Relaxed structures: Fm-3m PtSn2(110) on Ia-3 Gd2O3(110)

6 cells of PtSn2(110) on 2 of Gd2O3(110), with [1-1-1] along [001]; the film is strained by −4.2% and −4.2% in the plane and +5.2% along its normal. The learned potential PET-MAD placed the film on the substrate, for up to three pairs of terminations. DFT then relaxed up to 6 Å on each side of the interface, with the rest of the substrate held and the rest of the film rigid, and the same atoms of each slab alone.

The interface (80 Gd, 120 O, 36 Pt and 72 Sn atoms), relaxed in r2SCAN+rVV10:
308
Lattice="6.1873 8.7502 0 -12.3746 8.7502 0 0 0 46.08" pbc="T T F"
O 0.876 4.303 7.043
O -2.218 13.053 7.043
O -8.52 11.083 7.109
O 0.761 11.083 7.109
Gd -8.03 8.959 7.242
Gd 1.25 8.959 7.242
O -2.565 5.975 7.274
O -6.801 7.079 7.322
O 2.48 7.079 7.322
O -5.659 14.725 7.274
Gd 1.564 2.264 7.417
Gd -4.621 6.597 7.432
Gd 4.66 6.597 7.432
Gd -1.53 11.014 7.417
O -0.645 2.017 7.614
Gd -1.237 4.229 7.578
O -10.089 8.773 7.643
O -0.808 8.773 7.643
O -3.738 10.767 7.614
Gd -4.33 12.979 7.578
Gd -7.53 5.41 8.736
Gd 1.751 5.41 8.736
O -3.969 7.934 8.95
O 5.312 7.934 8.95
O -5.194 5.288 9.013
Gd -1.749 7.345 9.026
O -7.052 9.601 9.025
O 2.229 9.601 9.025
O -8.288 14.038 9.013
Gd -4.843 16.096 9.026
Gd -7.906 11.785 9.117
Gd 1.375 11.785 9.117
O -2.598 3.417 9.248
O -5.691 12.168 9.248
Gd -1.718 1.28 9.348
O 2.132 3.162 9.317
O -0.466 5.474 9.261
Gd -4.812 10.03 9.348
O -0.961 11.912 9.317
O -3.559 14.224 9.261
O -7.184 6.539 10.741
O 2.097 6.539 10.741
O -10.02 8.64 10.661
O -0.739 8.64 10.661
Gd -4.848 6.729 10.786
Gd 4.433 6.729 10.786
O -0.471 2.337 10.918
O -3.565 11.087 10.918
Gd -1.538 4.38 11
Gd -7.742 8.751 11.011
Gd 1.539 8.751 11.011
Gd -4.632 13.13 11
O -2.618 6.421 11.06
O -5.712 15.171 11.06
Gd -10.624 10.786 11.226
Gd -1.343 10.786 11.226
O -8.28 10.966 11.235
O 1.001 10.966 11.235
O -5.444 8.827 11.318
O 3.837 8.827 11.318
Gd -10.634 7.519 12.6
Gd -1.353 7.519 12.6
O -2.605 3.268 12.671
O -5.177 5.64 12.684
O -5.699 12.018 12.671
O -8.271 14.39 12.684
Gd -1.353 1.368 12.837
O -0.489 5.318 12.766
Gd -7.54 5.743 12.837
Gd 1.741 5.743 12.837
Gd -4.447 10.118 12.837
O -3.582 14.069 12.766
O 2.083 3.5 12.909
O -1.01 12.25 12.909
O -8.425 7.937 12.991
O 0.856 7.937 12.991
O -11.519 9.571 13.003
O -2.238 9.571 13.003
Gd -4.835 3.418 13.075
Gd -7.928 12.169 13.075
O -5.331 8.743 14.412
O 3.95 8.743 14.412
Gd -1.741 4.512 14.494
O -2.355 6.801 14.507
Gd -4.835 13.262 14.494
O -5.448 15.552 14.507
O -8.542 10.623 14.637
O 0.739 10.623 14.637
Gd 1.547 2.188 14.732
Gd -4.641 6.563 14.732
Gd 4.641 6.563 14.732
Gd -1.547 10.938 14.732
O -0.739 2.502 14.826
O -3.833 11.252 14.826
O -6.926 6.324 14.957
O 2.355 6.324 14.957
Gd -7.54 8.613 14.969
Gd 1.741 8.613 14.969
O -3.95 4.383 15.051
O -7.043 13.133 15.051
Gd -1.353 0.957 16.389
Gd -4.447 9.707 16.389
O 2.238 3.554 16.46
O -0.856 5.189 16.473
O -0.856 12.304 16.46
O -3.95 13.939 16.473
Gd -1.741 7.382 16.626
O -11.365 9.626 16.555
O -2.084 9.626 16.555
Gd -7.928 11.757 16.626
Gd 1.353 11.757 16.626
Gd -4.835 16.132 16.626
O -8.792 7.807 16.698
O 0.489 7.807 16.698
O -4.104 7.485 16.779
O 5.177 7.485 16.779
O -6.676 9.857 16.792
O 2.605 9.857 16.792
Gd -7.928 5.606 16.864
Gd 1.353 5.606 16.864
O -3.833 4.3 18.201
O -6.926 13.05 18.201
O -1.01 2.14 18.296
Gd 1.353 2.325 18.283
O -4.104 10.891 18.296
Gd -1.741 11.075 18.283
O -6.676 6.7 18.426
O 2.605 6.7 18.426
Gd -1.547 4.375 18.521
Gd -7.734 8.75 18.521
Gd 1.547 8.75 18.521
Gd -4.641 13.125 18.521
O -8.792 10.8 18.615
O 0.489 10.8 18.615
O -2.084 6.61 18.746
O -5.177 15.36 18.746
O 0.739 4.45 18.84
Gd -4.447 6.426 18.758
O -2.355 13.201 18.84
Gd -7.54 15.176 18.758
Gd -4.428 3.162 20.18
O -8.807 7.615 20.222
O 0.483 7.629 20.238
Gd -7.527 11.903 20.175
O -6.661 9.688 20.299
O 2.618 9.704 20.314
O -11.371 9.999 20.273
O -2.081 10.002 20.265
Gd -1.358 1.384 20.428
Gd -7.516 5.732 20.404
Gd 1.767 5.73 20.403
Gd -4.455 10.137 20.417
O -4.083 7.891 20.479
O 5.19 7.886 20.459
O -8.421 13.942 20.529
O -2.209 3.605 20.604
O -5.31 5.222 20.555
Gd -1.747 7.784 20.644
O -5.299 12.332 20.609
Gd -4.858 16.52 20.647
O 0.965 4.317 22.026
Gd -7.924 8.843 22.013
Gd 1.392 8.857 22.049
O -8.592 11.099 22.008
O 0.715 11.133 22.03
O -2.158 13.088 22.036
O -5.427 15.005 22.242
O -2.35 6.305 22.285
Gd -10.832 10.886 22.302
Gd -1.522 10.911 22.283
Gd -7.724 15.286 22.344
Gd -4.652 6.571 22.351
O -6.927 6.861 22.379
O 2.374 6.854 22.378
O -0.749 2.017 22.57
Gd -1.302 4.284 22.645
O -3.799 10.691 22.565
O -10.132 8.726 22.694
O -0.833 8.757 22.689
Gd -4.396 13.045 22.654
O -5.23 4.989 23.679
O -6.765 9.625 23.705
O 2.437 9.679 23.805
O -8.261 13.725 23.788
Gd -7.479 5.299 23.903
Gd 1.865 5.267 23.886
O 5.403 7.995 23.866
O -0.292 5.678 24.124
Gd -7.906 11.611 24.096
Gd 1.351 11.676 24.116
Gd -1.623 7.344 24.157
O -3.473 14.453 24.181
Gd -4.847 16.156 24.162
O -3.895 7.819 24.288
Gd 4.468 9.886 24.342
Gd -4.816 9.955 24.337
O -2.582 3.498 24.39
O -10.24 11.703 24.382
O -1.004 11.735 24.379
O -5.645 12.148 24.355
Sn -2.856 4.152 26.442
Sn -4.223 7.117 26.4
Sn -5.923 12.84 26.397
Sn -10.391 11.445 26.482
Sn -1.09 11.449 26.492
Sn -9.182 8.522 26.994
Pt -5.561 4.803 27.084
Sn -0.032 8.695 27.136
Sn -7.173 15.67 27.067
Sn 1.022 5.521 27.211
Pt -1.64 6.438 27.188
Pt -11.845 9.259 27.185
Pt -7.746 10.83 27.163
Sn -2.033 14.417 27.217
Pt 2.574 7.805 27.334
Pt -3.533 12.107 27.347
Sn -5.156 9.86 27.419
Sn 4.094 10.119 27.416
Sn -6.083 6.302 29.442
Sn -8.249 12.242 29.361
Sn 1.027 12.213 29.376
Sn 0.123 1.989 29.492
Sn -1.133 4.973 29.482
Sn -2.138 7.769 29.462
Sn -4.198 13.597 29.488
Sn -5.147 16.65 29.481
Sn 3.086 6.429 29.558
Pt -8.751 7.073 29.615
Sn 2.062 9.236 29.581
Sn -7.323 9.379 29.554
Sn -3.016 10.794 29.593
Pt -2.551 2.691 29.734
Pt 1.517 4.27 29.696
Pt -4.687 8.611 29.744
Pt -0.492 9.932 29.67
Pt -6.724 14.473 29.673
Sn -3.087 4.153 31.959
Pt -5.682 4.932 31.961
Sn 1.038 5.611 31.959
Pt -1.557 6.39 31.961
Sn -4.151 7.167 31.962
Pt 2.568 7.848 31.961
Sn -9.274 8.528 31.959
Sn -0.026 8.625 31.962
Pt -11.869 9.307 31.961
Sn -5.149 9.986 31.959
Sn 4.098 10.084 31.962
Pt -7.744 10.765 31.961
Sn -1.024 11.445 31.959
Sn -10.339 11.542 31.962
Pt -3.62 12.223 31.961
Sn -6.214 13 31.962
Sn -2.089 14.459 31.962
Sn -7.211 15.82 31.959
Sn 0.007 1.965 34.359
Pt -2.588 2.744 34.361
Pt 1.537 4.202 34.361
Sn -1.058 4.979 34.362
Sn -6.18 6.34 34.359
Sn 3.067 6.438 34.362
Pt -8.776 7.119 34.361
Sn -2.055 7.799 34.359
Pt -4.651 8.578 34.361
Sn 2.07 9.257 34.359
Sn -7.245 9.354 34.362
Pt -0.526 10.036 34.361
Sn -3.12 10.813 34.362
Sn -8.243 12.174 34.359
Sn 1.005 12.271 34.362
Sn -4.118 13.632 34.359
Pt -6.713 14.411 34.361
Sn -5.183 16.646 34.362
Pt -5.68 4.932 36.664
Pt -1.555 6.391 36.664
Pt 2.57 7.849 36.664
Pt -11.867 9.307 36.664
Pt -7.742 10.765 36.664
Pt -3.618 12.224 36.664
Sn -3.092 4.176 36.764
Sn 1.033 5.634 36.764
Sn -4.142 7.145 36.762
Sn -9.28 8.551 36.764
Sn -0.017 8.603 36.762
Sn -5.155 10.009 36.764
Sn 4.108 10.061 36.762
Sn -10.329 11.52 36.762
Sn -1.03 11.467 36.764
Sn -6.204 12.978 36.762
Sn -2.08 14.436 36.762
Sn -7.217 15.842 36.764
Pt -2.581 2.743 38.957
Pt 1.544 4.202 38.957
Pt -8.768 7.118 38.957
Pt -4.644 8.577 38.957
Pt -0.519 10.035 38.957
Pt -6.706 14.41 38.957
Sn 0.022 1.939 39.216
Sn -1.058 5 39.226
Sn -6.165 6.314 39.216
Sn 3.067 6.459 39.226
Sn -2.04 7.772 39.216
Sn 2.084 9.231 39.216
Sn -7.246 9.376 39.226
Sn -3.121 10.834 39.226
Sn -8.228 12.147 39.216
Sn 1.004 12.292 39.226
Sn -4.103 13.606 39.216
Sn -5.183 16.667 39.226

The strained slab of Fm-3m PtSn2(110) alone (36 Pt and 72 Sn atoms), relaxed in r2SCAN+rVV10:
108
Lattice="6.1873 8.7502 0 -12.3746 8.7502 0 0 0 25.6" pbc="T T F"
Sn -3.048 4.099 6.702
Sn 1.077 5.557 6.702
Sn -4.135 7.165 6.703
Sn -9.235 8.474 6.702
Sn -0.01 8.624 6.703
Sn -5.111 9.932 6.702
Sn 4.115 10.082 6.703
Sn -0.986 11.391 6.702
Sn -10.322 11.54 6.703
Sn -6.197 12.999 6.703
Sn -2.072 14.457 6.703
Sn -7.173 15.766 6.702
Pt -5.654 4.903 7.024
Pt -1.529 6.361 7.024
Pt 2.596 7.819 7.024
Pt -11.841 9.278 7.024
Pt -7.716 10.736 7.024
Pt -3.591 12.195 7.024
Sn 0.023 1.955 9.2
Sn -1.02 4.933 9.199
Sn -6.164 6.331 9.2
Sn 3.105 6.391 9.199
Sn -2.039 7.789 9.2
Sn 2.086 9.247 9.2
Sn -7.208 9.308 9.199
Sn -3.083 10.766 9.199
Sn -8.227 12.164 9.2
Sn 1.042 12.224 9.199
Sn -4.102 13.622 9.2
Sn -5.145 16.599 9.199
Pt -2.561 2.715 9.279
Pt 1.564 4.173 9.279
Pt -8.748 7.09 9.279
Pt -4.624 8.548 9.279
Pt -0.499 10.006 9.279
Pt -6.686 14.382 9.279
Sn -3.06 4.125 11.601
Pt -5.655 4.903 11.603
Sn 1.065 5.583 11.601
Pt -1.53 6.362 11.603
Sn -4.125 7.139 11.604
Pt 2.594 7.82 11.603
Sn -9.247 8.5 11.601
Sn 0 8.597 11.604
Pt -11.843 9.278 11.603
Sn -5.122 9.958 11.601
Sn 4.125 10.055 11.604
Pt -7.718 10.737 11.603
Sn -0.997 11.416 11.601
Sn -10.312 11.514 11.604
Pt -3.593 12.195 11.603
Sn -6.187 12.972 11.604
Sn -2.062 14.43 11.604
Sn -7.185 15.791 11.601
Sn 0.034 1.937 14.001
Pt -2.562 2.716 14.003
Pt 1.563 4.174 14.003
Sn -1.031 4.951 14.004
Sn -6.154 6.312 14.001
Sn 3.094 6.409 14.004
Pt -8.749 7.091 14.003
Sn -2.029 7.771 14.001
Pt -4.624 8.549 14.003
Sn 2.096 9.229 14.001
Sn -7.218 9.326 14.004
Pt -0.499 10.008 14.003
Sn -3.093 10.784 14.004
Sn -8.216 12.146 14.001
Sn 1.031 12.243 14.004
Sn -4.091 13.604 14.001
Pt -6.686 14.383 14.003
Sn -5.156 16.618 14.004
Pt -5.653 4.904 16.305
Pt -1.528 6.362 16.305
Pt 2.597 7.82 16.305
Pt -11.841 9.279 16.305
Pt -7.716 10.737 16.305
Pt -3.591 12.196 16.305
Sn -3.066 4.147 16.406
Sn 1.059 5.606 16.406
Sn -4.115 7.116 16.404
Sn -9.253 8.522 16.406
Sn 0.01 8.575 16.404
Sn -5.128 9.981 16.406
Sn 4.135 10.033 16.404
Sn -1.003 11.439 16.406
Sn -10.303 11.491 16.404
Sn -6.178 12.95 16.404
Sn -2.053 14.408 16.404
Sn -7.19 15.814 16.406
Pt -2.554 2.715 18.599
Pt 1.571 4.173 18.599
Pt -8.742 7.09 18.599
Pt -4.617 8.548 18.599
Pt -0.492 10.007 18.599
Pt -6.679 14.382 18.599
Sn 0.049 1.911 18.858
Sn -1.032 4.972 18.868
Sn -6.139 6.286 18.858
Sn 3.093 6.431 18.868
Sn -2.014 7.744 18.858
Sn 2.111 9.202 18.858
Sn -7.219 9.347 18.868
Sn -3.094 10.806 18.868
Sn -8.201 12.119 18.858
Sn 1.031 12.264 18.868
Sn -4.076 13.577 18.858
Sn -5.157 16.639 18.868

The interface (80 Gd, 120 O, 36 Pt and 72 Sn atoms), relaxed in r2SCAN+rVV10:
308
Lattice="6.1873 8.7502 0 -12.3746 8.7502 0 0 0 46.08" pbc="T T F"
O -7.148 9.618 7.139
O 2.133 9.618 7.139
Gd 1.771 5.185 7.21
O -3.78 8.121 7.178
O 5.501 8.121 7.178
Gd -1.323 13.935 7.21
O -5.309 5.198 7.257
O -8.402 13.948 7.257
O -0.416 5.6 7.369
Gd -1.784 7.336 7.409
Gd -7.927 11.725 7.405
Gd 1.354 11.725 7.405
O -3.51 14.35 7.369
Gd -4.878 16.086 7.409
O 2.098 3.131 7.482
O -2.712 3.303 7.544
O -0.996 11.882 7.482
O -5.806 12.053 7.544
Gd -4.987 9.948 7.561
Gd 4.294 9.948 7.561
O -10.045 8.646 8.737
O -0.764 8.646 8.737
Gd -4.83 6.703 8.757
Gd 4.451 6.703 8.757
O -7.197 6.516 8.879
O 2.084 6.516 8.879
O -0.491 2.303 9.03
Gd -1.507 4.33 8.994
O -3.585 11.053 9.03
Gd -4.601 13.081 8.994
Gd -7.763 8.736 9.059
Gd 1.518 8.736 9.059
O -2.595 6.398 9.165
O -5.688 15.149 9.165
Gd -10.669 10.774 9.338
Gd -1.388 10.774 9.338
O -5.512 8.861 9.403
O 3.769 8.861 9.403
O -8.318 10.929 9.405
O 0.962 10.929 9.405
O -2.601 3.291 10.802
O -5.173 5.671 10.779
Gd -1.333 7.495 10.761
O -5.694 12.041 10.802
O -8.266 14.421 10.779
Gd -4.427 16.245 10.761
O -0.475 5.331 10.89
O -3.569 14.081 10.89
Gd -1.362 1.392 10.967
O 2.074 3.515 11.038
Gd -7.538 5.739 10.976
Gd 1.743 5.739 10.976
Gd -4.455 10.142 10.967
O -1.02 12.266 11.038
O -8.447 7.917 11.123
O 0.834 7.917 11.123
O -11.51 9.545 11.139
O -2.229 9.545 11.139
Gd -4.825 3.442 11.198
Gd -7.919 12.193 11.198
O -5.331 8.743 12.487
O 3.95 8.743 12.487
Gd -1.741 4.512 12.569
O -2.355 6.801 12.582
Gd -4.835 13.262 12.569
O -5.448 15.552 12.582
O -8.542 10.623 12.712
O 0.739 10.623 12.712
Gd 1.547 2.188 12.807
Gd -4.641 6.563 12.807
Gd 4.641 6.563 12.807
Gd -1.547 10.938 12.807
O -0.739 2.502 12.901
O -3.833 11.252 12.901
O -6.926 6.324 13.032
O 2.355 6.324 13.032
Gd -7.54 8.613 13.044
Gd 1.741 8.613 13.044
O -3.95 4.383 13.126
O -7.043 13.133 13.126
Gd -1.353 0.957 14.464
O 2.238 3.554 14.535
O -0.856 5.189 14.548
Gd -4.447 9.707 14.464
O -0.856 12.304 14.535
O -3.95 13.939 14.548
O -11.365 9.626 14.629
O -2.084 9.626 14.629
Gd -1.741 7.382 14.701
Gd -7.928 11.757 14.701
Gd 1.353 11.757 14.701
Gd -4.835 16.132 14.701
O -8.792 7.807 14.773
O 0.489 7.807 14.773
Gd -7.928 5.606 14.939
Gd 1.353 5.606 14.939
O -4.104 7.485 14.854
O 5.177 7.485 14.854
O -6.676 9.857 14.867
O 2.605 9.857 14.867
O -3.833 4.3 16.276
O -6.926 13.05 16.276
O -1.01 2.14 16.371
Gd 1.353 2.325 16.358
O -4.104 10.891 16.371
Gd -1.741 11.075 16.358
O -6.676 6.7 16.501
O 2.605 6.7 16.501
Gd -1.547 4.375 16.596
Gd -7.734 8.75 16.596
Gd 1.547 8.75 16.596
Gd -4.641 13.125 16.596
O -8.792 10.8 16.69
O 0.489 10.8 16.69
Gd -4.447 6.426 16.833
O -2.084 6.61 16.821
Gd -7.54 15.176 16.833
O -5.177 15.36 16.821
O 0.739 4.45 16.915
O -2.355 13.201 16.915
Gd -4.447 3.144 18.253
O -8.792 7.643 18.324
O 0.489 7.643 18.324
O -11.364 10.015 18.337
O -2.083 10.015 18.337
Gd -7.54 11.894 18.253
O -6.676 9.694 18.418
O 2.605 9.693 18.418
Gd -1.353 1.368 18.49
Gd -7.54 5.743 18.49
Gd 1.741 5.743 18.49
Gd -4.447 10.118 18.49
O -2.238 3.562 18.643
O -4.104 7.875 18.562
O 5.177 7.875 18.562
O -5.331 12.312 18.643
O -5.331 5.196 18.656
Gd -11.022 7.794 18.728
Gd -1.741 7.794 18.728
O -8.425 13.946 18.656
O 0.877 4.38 20.091
Gd -7.936 8.896 20.147
Gd 1.328 8.889 20.141
O 0.734 11.177 20.148
O -2.239 13.13 20.074
O -8.522 11.199 20.184
O -2.349 6.237 20.304
O -5.445 14.988 20.3
Gd -4.636 6.577 20.384
Gd -10.808 10.93 20.372
Gd -1.542 10.919 20.376
Gd -7.729 15.3 20.376
O -6.931 6.893 20.484
O 2.355 6.879 20.486
O -0.72 1.963 20.594
Gd -1.329 4.242 20.612
O -3.83 10.704 20.617
Gd -4.429 12.981 20.627
O -0.875 8.738 20.662
O -10.147 8.761 20.661
Gd -7.526 5.349 22.054
Gd 1.776 5.349 22.07
O -3.946 7.919 22.141
O 5.285 7.93 22.106
O -7.024 9.589 22.123
O 2.224 9.577 22.1
O -5.198 5.289 22.189
O -8.293 14.017 22.219
Gd -1.743 7.351 22.34
Gd -7.899 11.778 22.317
Gd 1.387 11.811 22.268
Gd -4.843 16.112 22.324
O -2.532 3.426 22.391
O -1.017 11.894 22.396
O -5.661 12.185 22.42
O 2.101 3.106 22.452
O -0.442 5.43 22.487
Gd 4.416 9.974 22.463
O -3.559 14.214 22.483
Gd -4.795 9.994 22.595
O -9.931 8.77 23.641
O -0.751 8.853 23.615
Gd -4.78 6.739 23.914
Gd 4.461 6.788 23.898
O -7.159 6.471 24.032
O 2.06 6.569 24.01
O -5.835 14.994 24.007
O -0.481 2.172 24.09
Gd -1.433 4.381 24.124
O -2.675 6.139 24.066
Gd -7.692 8.709 24.081
Gd 1.462 8.84 24.127
Gd -4.674 13.193 24.141
O -3.581 11.117 24.216
Gd -10.582 10.687 24.279
Gd -1.252 10.82 24.283
O 0.978 11.018 24.262
O -5.455 8.821 24.362
O 3.778 8.899 24.425
O -8.259 10.95 24.411
Sn -1.446 1.352 25.915
Sn -7.568 6.117 26.221
Sn 1.733 6.213 26.2
Sn -4.401 10.509 26.318
Sn -7.729 10.837 26.602
Sn -1.494 6.423 26.928
Pt 0.135 4.234 26.991
Pt -6.24 8.452 27.011
Sn 1.886 10.751 27.032
Pt -5.918 12.772 27.014
Sn -4.328 15.056 27.043
Pt 0.306 8.451 27.089
Sn -7.649 14.952 27.147
Sn -4.47 6.3 27.185
Pt 0.107 12.837 27.206
Pt -6.013 17.191 27.2
Sn -1.476 10.576 27.359
Sn -10.695 10.742 27.364
Sn -1.392 4.019 29.221
Sn -7.617 8.448 29.279
Sn -4.551 12.754 29.342
Sn 1.595 4.235 29.414
Sn 1.687 8.391 29.368
Sn -4.617 8.556 29.362
Sn 4.811 8.565 29.381
Sn -7.501 12.764 29.393
Sn -1.393 12.937 29.428
Sn -4.576 4.08 29.479
Sn -10.765 8.448 29.504
Sn -1.312 8.402 29.475
Pt -2.988 6.279 29.558
Pt 3.343 6.272 29.573
Pt -2.905 10.64 29.635
Pt -9.195 10.673 29.631
Pt 3.16 10.654 29.597
Pt -3.044 15.015 29.565
Sn -1.472 1.911 31.863
Pt 0.127 4.099 31.865
Sn -7.66 6.286 31.863
Sn -4.463 6.287 31.866
Sn -1.472 6.286 31.863
Sn 1.724 6.287 31.866
Pt -6.06 8.474 31.865
Pt 0.127 8.474 31.865
Sn -10.65 10.662 31.866
Sn -7.66 10.661 31.863
Sn -4.463 10.662 31.866
Sn -1.472 10.661 31.863
Sn 1.724 10.662 31.866
Pt -6.06 12.849 31.865
Pt 0.127 12.849 31.865
Sn -7.66 15.036 31.863
Sn -4.463 15.037 31.866
Pt -6.06 17.224 31.865
Sn -4.566 4.099 34.263
Sn -1.369 4.099 34.266
Sn 1.621 4.099 34.263
Pt -2.967 6.286 34.265
Pt 3.221 6.286 34.265
Sn -10.753 8.474 34.263
Sn -7.557 8.475 34.266
Sn -4.566 8.474 34.263
Sn -1.369 8.475 34.266
Sn 1.621 8.474 34.263
Sn 4.818 8.474 34.266
Pt -9.154 10.661 34.265
Pt -2.967 10.661 34.265
Pt 3.221 10.661 34.265
Sn -7.557 12.85 34.266
Sn -4.566 12.849 34.263
Sn -1.37 12.85 34.266
Pt -2.967 15.036 34.265
Pt 0.127 4.101 36.568
Pt -6.061 8.476 36.568
Pt 0.127 8.476 36.568
Pt -6.061 12.851 36.568
Pt 0.127 12.851 36.568
Pt -6.061 17.226 36.568
Sn -1.449 1.913 36.668
Sn -7.637 6.288 36.668
Sn -4.487 6.288 36.666
Sn -1.449 6.288 36.668
Sn 1.7 6.288 36.666
Sn -10.675 10.664 36.666
Sn -7.637 10.664 36.668
Sn -4.487 10.664 36.666
Sn -1.449 10.664 36.668
Sn 1.7 10.664 36.666
Sn -7.636 15.039 36.668
Sn -4.487 15.039 36.666
Pt -2.97 6.293 38.861
Pt 3.217 6.293 38.861
Pt -9.157 10.668 38.861
Pt -2.97 10.668 38.861
Pt 3.217 10.668 38.861
Pt -2.97 15.043 38.861
Sn -4.596 4.104 39.12
Sn -1.349 4.106 39.13
Sn 1.591 4.104 39.12
Sn -10.783 8.479 39.12
Sn -7.537 8.481 39.13
Sn -4.596 8.479 39.12
Sn -1.349 8.481 39.13
Sn 1.591 8.479 39.12
Sn 4.838 8.481 39.13
Sn -7.537 12.856 39.13
Sn -4.596 12.854 39.12
Sn -1.349 12.856 39.13
